Relaxed structures from a DFT study of CH3CCH2 adsorbed on W(110)

They can include metastable forms and reference structures, such as a clean host or a free molecule. Learned potentials proposed many of the starting structures, and made any amorphous part.

A slab (C3H5W64), relaxed in rev-vdW-DF2 with the first 32 atoms held:
72
Lattice="10.9878 0 0 -3.6626 10.3594 0 0 0 22.5" pbc="T T F"
W 0 0 6
W 2.747 0 6
W 5.494 0 6
W 8.241 0 6
W -0.916 2.59 6
W 1.831 2.59 6
W 4.578 2.59 6
W 7.325 2.59 6
W -1.831 5.18 6
W 0.916 5.18 6
W 3.663 5.18 6
W 6.41 5.18 6
W -2.747 7.769 6
W 0 7.769 6
W 2.747 7.769 6
W 5.494 7.769 6
W 0.916 1.295 8.243
W 3.663 1.295 8.243
W 6.41 1.295 8.243
W 9.156 1.295 8.243
W 0 3.885 8.243
W 2.747 3.885 8.243
W 5.494 3.885 8.243
W 8.241 3.885 8.243
W -0.916 6.475 8.243
W 1.831 6.475 8.243
W 4.578 6.475 8.243
W 7.325 6.475 8.243
W -1.831 9.064 8.243
W 0.916 9.064 8.243
W 3.663 9.064 8.243
W 6.41 9.064 8.243
W 5.49 0.007 10.488
W 1.822 2.595 10.496
W 4.57 2.595 10.487
W 7.321 2.591 10.49
W 10.049 2.575 10.467
W -1.825 5.173 10.5
W 0.915 5.178 10.502
W 3.652 5.189 10.5
W 6.409 5.18 10.489
W -2.742 7.761 10.492
W 0.012 7.766 10.5
W 2.76 7.785 10.463
W 5.497 7.766 10.489
W -3.663 10.358 10.487
W -0.917 10.358 10.482
W 4.576 10.356 10.493
W 0.916 1.274 12.649
W 3.65 1.294 12.643
W 9.151 1.304 12.65
W 5.484 3.892 12.643
W 0.912 9.098 12.649
W 3.65 9.051 12.641
W 6.407 1.302 12.658
W -0.019 3.815 12.69
W 2.741 3.892 12.716
W 8.244 3.881 12.658
W -0.949 6.518 12.715
W 1.826 6.494 12.704
W 4.586 6.483 12.653
W 7.327 6.47 12.665
W -1.825 9.059 12.659
W 6.408 9.063 12.658
C 1.307 4.763 14.204
C 0.583 6.037 14.471
H -0.559 5.938 14.636
H 3.072 3.581 14.902
C 2.204 4.196 15.291
H 0.91 6.616 15.353
H 1.65 3.491 15.932
H 2.663 4.996 15.895

A slab (C3H5W64), relaxed in rev-vdW-DF2 with the first 32 atoms held:
72
Lattice="10.9878 0 0 -3.6626 10.3594 0 0 0 22.5" pbc="T T F"
W 0 0 6
W 2.747 0 6
W 5.494 0 6
W 8.241 0 6
W -0.916 2.59 6
W 1.831 2.59 6
W 4.578 2.59 6
W 7.325 2.59 6
W -1.831 5.18 6
W 0.916 5.18 6
W 3.663 5.18 6
W 6.41 5.18 6
W -2.747 7.769 6
W 0 7.769 6
W 2.747 7.769 6
W 5.494 7.769 6
W 0.916 1.295 8.243
W 3.663 1.295 8.243
W 6.41 1.295 8.243
W 9.156 1.295 8.243
W 0 3.885 8.243
W 2.747 3.885 8.243
W 5.494 3.885 8.243
W 8.241 3.885 8.243
W -0.916 6.475 8.243
W 1.831 6.475 8.243
W 4.578 6.475 8.243
W 7.325 6.475 8.243
W -1.831 9.064 8.243
W 0.916 9.064 8.243
W 3.663 9.064 8.243
W 6.41 9.064 8.243
W 5.484 0.004 10.497
W 8.24 0.005 10.485
W 10.986 0.002 10.479
W -0.91 2.592 10.484
W 1.841 2.585 10.493
W 4.594 2.589 10.505
W 7.342 2.597 10.47
W -1.829 5.183 10.492
W 0.917 5.178 10.488
W 3.66 5.181 10.483
W 6.403 5.18 10.499
W -0.002 7.758 10.479
W 2.736 7.774 10.493
W 5.49 7.77 10.488
W 8.235 7.768 10.494
W -0.917 10.352 10.492
W 8.246 3.878 12.642
W -1.87 9.059 12.637
W 0.911 1.29 12.653
W 3.629 1.29 12.725
W 6.453 1.296 12.706
W 9.157 1.294 12.655
W 0.001 3.885 12.656
W 2.732 3.904 12.652
W 5.478 3.909 12.663
W -0.911 6.48 12.652
W 1.833 6.492 12.66
W 4.574 6.478 12.654
W 7.327 6.47 12.663
W 0.925 9.079 12.693
W 3.674 9.067 12.658
W 6.398 9.065 12.657
C 5.191 1.424 14.418
C 4.374 0.232 14.582
H 1.316 9.609 14.635
H 5.442 3.492 15.15
H 3.622 0.195 15.387
C 5.191 2.469 15.51
H 4.219 2.538 16.029
H 5.966 2.221 16.257
